Relaxed structures from a DFT study of an ordered monolayer of the thiol C2H6S (R-SH → RS* + ½ H2, R = ethyl) on bare Ta(110)

They can include metastable forms, forms that only their symmetry keeps from distorting, and reference structures, such as a clean host or a free molecule. Many lattices were held, and may come from another functional. Learned potentials proposed many of the starting structures, and made any amorphous part.

A slab (4 C, 10 H, 2 S and 20 Ta atoms), relaxed in rev-vdW-DF2 with the first 10 atoms held:
36
Lattice="-6.6556 2.6893 0 -0.9508 -5.3786 0 0 0 30" pbc="T T F"
Ta -2.852 -4.034 1
Ta -6.656 -1.345 1
Ta -3.803 -1.345 1
Ta -0.951 -1.345 1
Ta -4.754 1.345 1
Ta -4.754 -2.689 3.329
Ta -1.902 -2.689 3.329
Ta -5.705 0 3.329
Ta -2.852 0 3.329
Ta 0 0 3.329
Ta -3.829 -1.375 5.592
Ta -0.94 -1.313 5.611
Ta -2.863 -4.027 5.652
Ta -6.668 -1.335 5.655
Ta -4.749 1.348 5.708
Ta -1.83 -2.561 7.894
Ta -2.986 -0.146 7.872
Ta -1.007 -5.263 8.043
Ta -5.754 -0.033 8.01
Ta -4.724 -2.656 8.063
S -2.866 -4.068 9.499
S -5.339 1.706 9.743
H -6.569 -1.235 11.277
H -3.592 -0.322 11.29
C -2.986 -4.198 11.355
H -1.967 -0.994 11.375
C -5.55 1.991 11.578
H -1.975 -4.021 11.745
H -3.631 -3.363 11.661
C -2.601 -0.173 11.747
H -6.609 1.78 11.781
H -5.013 -1.829 11.861
C -6.1 -1.971 11.952
H -4.941 1.233 12.092
H -2.687 -0.255 12.844
H -6.391 -1.748 12.993

A slab (4 C, 10 H, 2 S and 20 Ta atoms), relaxed in rev-vdW-DF2 with the first 10 atoms held:
36
Lattice="6.6556 5.3786 0 -3.8032 2.6893 0 0 0 30" pbc="T T F"
Ta -1.902 1.345 1
Ta 0.951 1.345 1
Ta 0 4.034 1
Ta 2.852 4.034 1
Ta 1.902 6.723 1
Ta 0 0 3.329
Ta -0.951 2.689 3.329
Ta 1.902 2.689 3.329
Ta 0.951 5.379 3.329
Ta 3.803 5.379 3.329
Ta 0.957 1.344 5.625
Ta -0.02 3.998 5.601
Ta 2.871 4.071 5.601
Ta 1.895 6.724 5.625
Ta -1.902 1.345 5.709
Ta 1.967 2.787 7.89
Ta 0.883 5.283 7.889
Ta -0.001 0 7.97
Ta -0.88 2.715 8.058
Ta 3.731 5.354 8.058
S 1.246 1.261 9.618
S 1.602 6.808 9.619
H 0.156 3.385 11.321
H 2.685 4.675 11.32
C 1.15 1.482 11.464
H -0.943 1.997 11.491
H 3.784 6.062 11.492
C 1.691 6.579 11.464
H 0.709 6.17 11.745
H 2.131 1.888 11.752
C 0.02 2.415 11.826
C 2.821 5.645 11.826
H -2.771 3.168 11.899
H 5.609 4.891 11.905
H -0.026 2.58 12.917
H 2.866 5.479 12.917

A slab (4 C, 10 H, 2 S and 20 Ta atoms), relaxed in rev-vdW-DF2 with the first 10 atoms held:
36
Lattice="-6.6556 2.6893 0 -0.9508 -5.3786 0 0 0 30" pbc="T T F"
Ta -2.852 -4.034 1
Ta -6.656 -1.345 1
Ta -3.803 -1.345 1
Ta -0.951 -1.345 1
Ta -4.754 1.345 1
Ta -4.754 -2.689 3.329
Ta -1.902 -2.689 3.329
Ta -5.705 0 3.329
Ta -2.852 0 3.329
Ta 0 0 3.329
Ta -2.871 -4.067 5.649
Ta -3.786 -1.359 5.648
Ta -6.647 -1.309 5.603
Ta -0.948 -1.339 5.643
Ta -4.766 1.333 5.68
Ta -4.75 -2.672 7.924
Ta -7.479 -2.574 7.858
Ta -1.977 -2.763 8.025
Ta -2.939 -0.104 8.006
Ta -5.731 -0.027 7.979
S -0.685 -1.406 9.568
S -3.395 -3.801 9.829
H -5.362 -2.726 10.782
C -4.393 -3.027 11.218
C -0.664 -1.422 11.43
H -3.839 -2.115 11.493
H -1.273 -3.492 11.639
H -6.169 -0.564 11.598
H -1.627 -0.982 11.734
H -6.509 1.956 11.716
C -7.115 -0.137 11.967
H -4.079 0.441 12.019
C -3.595 1.369 12.365
H -3.569 -4.273 12.801
H -7.089 -0.122 13.07
H -5.169 -3.576 13.166

A slab (2 C, 5 H, 1 S and 12 Ta atoms), relaxed in rev-vdW-DF2 with the first 6 atoms held:
20
Lattice="4.754 2.6893 0 -3.8032 2.6893 0 0 0 30" pbc="T T F"
Ta -1.902 1.345 1
Ta 0.951 1.345 1
Ta 0 4.034 1
Ta 0 0 3.329
Ta -0.951 2.689 3.329
Ta 1.902 2.689 3.329
Ta 0.927 1.308 5.634
Ta 0.027 4.07 5.634
Ta -1.901 1.345 5.676
Ta 1.835 2.592 7.904
Ta -0.879 2.786 7.908
Ta 0 0 8.082
S -1.932 1.367 9.565
C 2.805 4.013 11.428
H 1.601 2.214 11.549
H 0.661 3.718 11.612
H -0.992 0.86 11.717
H -1.946 2.378 11.746
C 1.601 3.245 11.942
H 1.614 3.207 13.044

A slab (2 C, 5 H, 1 S and 12 Ta atoms), relaxed in rev-vdW-DF2 with the first 6 atoms held:
20
Lattice="4.754 2.6893 0 -3.8032 2.6893 0 0 0 30" pbc="T T F"
Ta -1.902 1.345 1
Ta 0.951 1.345 1
Ta 0 4.034 1
Ta 0 0 3.329
Ta -0.951 2.689 3.329
Ta 1.902 2.689 3.329
Ta -1.875 1.38 5.635
Ta -0.025 3.997 5.635
Ta 0.952 1.343 5.676
Ta 1.968 2.786 7.909
Ta 0.879 5.282 7.906
Ta -0.951 2.687 8.082
S 0.972 1.328 9.565
C 1.015 1.247 11.427
H -2.293 1.823 11.5
H 0.723 4.856 11.58
H 2.011 1.626 11.706
H 0.25 1.959 11.775
C -3.041 2.52 11.913
H -2.999 2.481 13.014

A slab (2 C, 5 H, 1 S and 12 Ta atoms), relaxed in rev-vdW-DF2 with the first 6 atoms held:
20
Lattice="4.754 2.6893 0 -3.8032 2.6893 0 0 0 30" pbc="T T F"
Ta -1.902 1.345 1
Ta 0.951 1.345 1
Ta 0 4.034 1
Ta 0 0 3.329
Ta -0.951 2.689 3.329
Ta 1.902 2.689 3.329
Ta 0.926 1.308 5.636
Ta 0.026 4.07 5.635
Ta -1.899 1.342 5.676
Ta 1.834 2.591 7.91
Ta -0.879 2.784 7.909
Ta 0.962 5.37 8.082
S -1.835 1.298 9.566
H 0.73 0.558 11.408
C -1.972 1.397 11.422
H 0.662 4.469 11.409
H -1.023 1.835 11.764
H 2.706 3.045 11.768
C 1.585 4.916 11.815
H 1.495 4.98 12.913

A slab (4 C, 10 H, 2 S and 28 Ta atoms), relaxed in rev-vdW-DF2 with the first 14 atoms held:
44
Lattice="-9.5081 2.6893 0 -0.9508 -5.3786 0 0 0 30" pbc="T T F"
Ta -2.852 -4.034 1
Ta -9.508 -1.345 1
Ta -6.656 -1.345 1
Ta -3.803 -1.345 1
Ta -0.951 -1.345 1
Ta -7.606 1.345 1
Ta -4.754 1.345 1
Ta -7.606 -2.689 3.329
Ta -4.754 -2.689 3.329
Ta -1.902 -2.689 3.329
Ta -8.557 0 3.329
Ta -5.705 0 3.329
Ta -2.852 0 3.329
Ta 0 0 3.329
Ta -2.84 -3.996 5.613
Ta -9.522 -1.378 5.612
Ta -6.642 -1.315 5.631
Ta -4.77 1.317 5.634
Ta -3.799 -1.344 5.662
Ta -0.952 -1.343 5.699
Ta -7.613 1.347 5.66
Ta -4.831 -2.793 7.915
Ta -7.529 -2.576 7.91
Ta -8.702 -0.123 7.915
Ta -2.713 0.125 7.907
Ta -10.388 -2.665 7.986
Ta -1.974 -2.701 7.985
Ta -5.71 0.009 8.065
S -3.878 -1.253 9.524
S -7.57 1.288 9.521
C -3.802 -1.212 11.382
C -7.578 1.336 11.384
H -7.096 -2.42 11.539
H -8.795 -1.895 11.53
H -2.511 0.527 11.49
H -4.246 0.91 11.531
H -3.026 -1.945 11.651
H -4.781 -1.582 11.724
H -6.896 0.53 11.698
H -8.608 1.069 11.67
C -8.109 -2.676 11.894
C -3.486 0.189 11.877
H -8.111 -2.666 12.997
H -3.457 0.204 12.979

A slab (4 C, 10 H, 2 S and 28 Ta atoms), relaxed in rev-vdW-DF2 with the first 14 atoms held:
44
Lattice="0 8.0679 0 -6.6556 2.6893 0 0 0 30" pbc="T T F"
Ta -1.902 1.345 1
Ta -5.705 4.034 1
Ta -2.852 4.034 1
Ta 0 4.034 1
Ta -3.803 6.723 1
Ta -0.951 6.723 1
Ta -4.754 9.412 1
Ta 0 0 3.329
Ta -3.803 2.689 3.329
Ta -0.951 2.689 3.329
Ta -4.754 5.379 3.329
Ta -1.902 5.379 3.329
Ta -5.705 8.068 3.329
Ta -2.852 8.068 3.329
Ta -1.917 1.328 5.603
Ta -0.953 6.712 5.64
Ta -4.747 9.428 5.571
Ta -5.708 4.046 5.668
Ta -2.847 4.042 5.714
Ta -0.01 4.04 5.674
Ta -3.812 6.732 5.668
Ta -1.052 2.543 7.931
Ta -2.842 8.062 7.898
Ta -0.042 8.064 7.874
Ta -5.618 8.238 7.911
Ta -3.857 2.63 7.962
Ta -4.818 5.481 8.049
Ta -1.844 5.418 8.069
S -6.607 6.726 9.529
S -3.429 4.321 9.691
H -5.803 3.886 11.386
C -6.562 6.836 11.39
H -6.24 8.97 11.445
C -3.665 4.272 11.534
H -1.29 5.823 11.498
H -4.793 2.436 11.559
H -0.586 3.358 11.75
H -5.53 6.574 11.664
C -4.909 3.48 11.886
H -2.756 3.809 11.946
H -3.708 5.324 11.856
C -0.286 5.539 11.851
H -5.075 3.493 12.976
H -0.268 5.595 12.952

A slab (4 C, 10 H, 2 S and 28 Ta atoms), relaxed in rev-vdW-DF2 with the first 14 atoms held:
44
Lattice="8.5572 8.0679 0 -3.8032 2.6893 0 0 0 30" pbc="T T F"
Ta -1.902 1.345 1
Ta 0.951 1.345 1
Ta 0 4.034 1
Ta 2.852 4.034 1
Ta 1.902 6.723 1
Ta 4.754 6.723 1
Ta 3.803 9.412 1
Ta 0 0 3.329
Ta -0.951 2.689 3.329
Ta 1.902 2.689 3.329
Ta 0.951 5.379 3.329
Ta 3.803 5.379 3.329
Ta 2.852 8.068 3.329
Ta 5.705 8.068 3.329
Ta 0.951 1.344 5.555
Ta 1.882 6.698 5.635
Ta 4.768 6.75 5.634
Ta 2.851 4.036 5.677
Ta 0.016 4.055 5.665
Ta 3.8 9.413 5.676
Ta 6.638 9.393 5.663
Ta -0.954 2.689 7.844
Ta 0.079 0.112 7.898
Ta 1.822 2.577 7.893
Ta 3.862 5.471 7.92
Ta 2.785 7.975 7.917
Ta 0.954 5.387 8.08
Ta 5.685 8.066 8.076
S 2.811 4.027 9.567
S 3.763 9.474 9.562
C 2.745 3.998 11.43
C 3.693 9.488 11.425
H 0.589 3.753 11.531
H 5.343 6.54 11.542
H 1.497 2.228 11.557
H 2.458 7.712 11.568
H 3.678 3.507 11.749
H 2.775 5.056 11.736
H 7.509 7.865 11.7
H 4.633 9.02 11.758
C 1.504 3.271 11.913
C 6.264 6.067 11.923
H 1.469 3.27 13.015
H 6.237 6.069 13.025
